Relaxed surfaces of Zr3N2Hg2 (R-3m)

Miller indices refer to the conventional cell with roughly a = 3.2 Å, c = 37.4 Å. A slab's termination, or an adsorbate's site, needn't be the most stable one. Unless it was free, the lattice is the bulk crystal's, which may come from another functional.

A (0001) slab (2 Hg, 2 N and 3 Zr atoms), relaxed in r2SCAN:
7
Lattice="3.2695 0 0 -1.6348 2.8315 0 0 0 24.943" pbc="T T F"
Hg 0 0 7.537
Zr 0 1.888 9.893
N 1.635 0.944 11.147
Zr 0 0 12.472
N 0 1.888 13.796
Zr 1.635 0.944 15.051
Hg 0 0 17.406
